Relaxed structures: Cmcm YGe3(001) on R-3m PtTe(0001)

1 cell of YGe3(001) on 3 of PtTe(0001), with [100] along [1-210]; the film is strained by −1.0% and −2.2% in the plane and +1.1% along its normal. The learned potential PET-MAD placed the film on the substrate, for up to three pairs of terminations. DFT then relaxed up to 6 Å on each side of the interface, with the rest of the substrate held and the rest of the film rigid, and the same atoms of each slab alone.

The interface (18 Ge, 12 Pt, 12 Te and 6 Y atoms), relaxed in r2SCAN+rVV10:
48
Lattice="3.96 0 0 -1.98 10.2883 0 0 0 38.4" pbc="T T F"
Te 1.974 3.427 7.638
Te -0.006 6.856 7.638
Te 1.974 10.286 7.638
Pt -0.005 2.284 8.873
Pt 1.975 5.713 8.873
Pt -0.005 9.143 8.873
Pt 1.976 1.142 10.36
Pt -0.004 4.571 10.36
Pt 1.976 8.001 10.36
Te 3.956 0 11.613
Te 1.976 3.43 11.613
Te -0.004 6.859 11.613
Te -0.015 2.264 14.354
Te 1.969 5.641 14.404
Te -0.012 9.081 14.386
Pt 1.965 1.124 15.568
Pt 1.967 7.935 15.643
Pt -0.012 4.537 15.651
Pt 1.972 10.245 17.009
Pt 1.97 3.377 17.124
Pt -0.008 6.848 17.188
Te -0.008 2.173 18.287
Te -0.005 9.184 18.329
Te 1.975 5.647 18.425
Y -0.009 6.917 20.614
Ge 0.002 1.205 20.831
Ge 1.968 4.402 20.808
Ge 1.967 9.05 20.98
Ge 1.98 1.448 22.433
Ge 1.976 6.121 22.683
Ge -0.017 9.261 22.67
Y -0.006 3.604 22.774
Ge 1.975 4.571 24.694
Y -0.007 7.049 24.712
Ge 1.978 9.25 24.677
Ge -0.009 1.388 24.79
Ge 1.97 1.463 26.518
Ge -0.005 9.306 26.622
Y -0.007 3.654 26.701
Ge 1.97 6.134 26.674
Ge 1.969 9.276 28.603
Ge 1.973 4.66 28.672
Y -0.01 7.078 28.734
Ge -0.001 1.435 28.807
Ge -0.008 9.493 30.365
Ge 1.977 1.601 30.566
Y -0.006 3.77 30.661
Ge 1.969 5.967 30.785

The strained slab of Cmcm YGe3(001) alone (18 Ge and 6 Y atoms), relaxed in r2SCAN+rVV10:
24
Lattice="3.96 0 0 -1.98 10.2883 0 0 0 24" pbc="T T F"
Ge 1.937 4.717 6.953
Y -0.038 6.882 7.01
Ge -0.026 1.218 7.215
Ge 1.935 9.082 7.174
Ge 1.949 1.425 8.936
Ge -0.048 9.251 8.91
Y -0.037 3.595 8.954
Ge 1.949 6.055 9.041
Ge -0.029 1.365 11.048
Ge 1.948 4.497 11.008
Y -0.03 7.015 11.012
Ge 1.942 9.223 11.08
Ge 1.944 1.419 12.819
Ge -0.031 9.262 12.923
Y -0.033 3.61 13.001
Ge 1.944 6.09 12.974
Ge 1.943 9.232 14.903
Ge 1.947 4.617 14.973
Y -0.036 7.034 15.034
Ge -0.027 1.391 15.107
Ge -0.034 9.449 16.666
Ge 1.951 1.557 16.866
Y -0.032 3.726 16.962
Ge 1.943 5.923 17.086
